Relaxed surfaces of SiGe3Al4Se4 (Pm)

Miller indices refer to the conventional cell with roughly a = 6.7 Å, b = 3.8 Å, c = 11.5 Å, beta = 101.2°. A slab's termination, or an adsorbate's site, needn't be the most stable one. Unless it was free, the lattice is the bulk crystal's, which may come from another functional.

A (001) slab (4 Al, 3 Ge, 4 Se and 1 Si atoms), relaxed in r2SCAN+rVV10 with the first 4 atoms held:
12
Lattice="3.8437 0 0 0 6.6572 0 0 0 21.8446" pbc="T T F"
Si 0 2.22 10.489
Ge 1.922 5.547 10.464
Ge 1.922 1.134 11.344
Ge 0 4.414 11.358
Se 0 0.008 6.96
Se 1.922 3.321 6.968
Al 1.922 5.546 8.024
Al 0 2.221 8.062
Al 1.922 1.116 13.789
Al 0 4.433 13.8
Se 0 0.002 14.862
Se 1.922 3.328 14.885
